Relaxed crystal structures

CsBi(SeO4)2 (P-3), relaxed in r2SCAN:
{"group": "P-3", "cell": {"a": 5.35, "c": 9.261}, "sites": [["Cs", "1a", 0, 0, 0], ["Bi", "1b", 0, 0, 0.5], ["Se", "2d", "1/3", "2/3", 0.2811], ["O", "2d", "1/3", "2/3", 0.1063], ["O", "6g", 0.0523, 0.3664, 0.3429]]}

CsBiW2O8 (P-3), relaxed in r2SCAN:
{"group": "P-3", "cell": {"a": 6.05, "c": 8.332}, "sites": [["Cs", "1a", 0, 0, 0], ["Bi", "1b", 0, 0, 0.5], ["W", "2d", "1/3", "2/3", 0.2587], ["O", "2d", "1/3", "2/3", 0.0503], ["O", "6g", 0.1341, 0.3449, 0.3264]]}

LuBiTa2O8 (I-4), relaxed in r2SCAN:
{"group": "I-4", "cell": {"a": 5.229, "c": 11.067}, "sites": [["Ta", "2a", 0, 0, 0], ["Ta", "2c", 0, 0.5, 0.25], ["Lu", "2b", 0, 0, 0.5], ["Bi", "2d", 0, 0.5, 0.75], ["O", "8g", 0.2456, 0.1855, 0.087], ["O", "8g", 0.7511, 0.3306, 0.1573]]}

LuBiTa2O8 (C2), relaxed in r2SCAN:
{"group": "I2", "cell": {"a": 5.391, "b": 11.052, "c": 5.058, "beta": 95.84}, "sites": [["Lu", "2a", 0, 0.629, 0], ["Bi", "2b", 0, 0.3592, 0.5], ["Ta", "2a", 0, 0.0969, 0], ["Ta", "2b", 0, 0.8997, 0.5], ["O", "4c", 0.2337, 0.0327, 0.7671], ["O", "4c", 0.7596, 0.969, 0.7192], ["O", "4c", 0.1649, 0.2043, 0.2433], ["O", "4c", 0.8553, 0.7868, 0.2529]]}

LuBiTa2O8 (P2), relaxed in r2SCAN:
{"group": "P2", "cell": {"a": 5.315, "b": 5.603, "c": 5.139, "beta": 96.03}, "sites": [["Lu", "1a", 0, 0.765, 0], ["Bi", "1c", 0.5, 0.1993, 0], ["Ta", "1b", 0, 0.3071, 0.5], ["Ta", "1d", 0.5, 0.6729, 0.5], ["O", "2e", 0.2618, 0.4198, 0.2845], ["O", "2e", 0.2311, 0.5725, 0.7238], ["O", "2e", 0.8667, 0.0817, 0.2495], ["O", "2e", 0.6496, 0.8867, 0.7545]]}

BiHf2TaO8 (P2), relaxed in r2SCAN:
{"group": "P2", "cell": {"a": 5.33, "b": 5.749, "c": 5.059, "beta": 93.01}, "sites": [["Hf", "1a", 0, 0.765, 0], ["Bi", "1c", 0.5, 0.1521, 0], ["Ta", "1b", 0, 0.2821, 0.5], ["Hf", "1d", 0.5, 0.6389, 0.5], ["O", "2e", 0.2932, 0.3664, 0.3142], ["O", "2e", 0.1847, 0.5625, 0.738], ["O", "2e", 0.87, 0.0615, 0.2456], ["O", "2e", 0.6713, 0.8433, 0.7803]]}

LaHf2TaO8 (P2), relaxed in r2SCAN:
{"group": "P2", "cell": {"a": 5.334, "b": 5.723, "c": 5.133, "beta": 93.65}, "sites": [["Hf", "1a", 0, 0.765, 0], ["La", "1c", 0.5, 0.1882, 0], ["Ta", "1b", 0, 0.2794, 0.5], ["Hf", "1d", 0.5, 0.654, 0.5], ["O", "2e", 0.287, 0.3763, 0.3206], ["O", "2e", 0.1979, 0.5573, 0.7508], ["O", "2e", 0.8724, 0.0602, 0.2485], ["O", "2e", 0.6776, 0.8485, 0.7764]]}
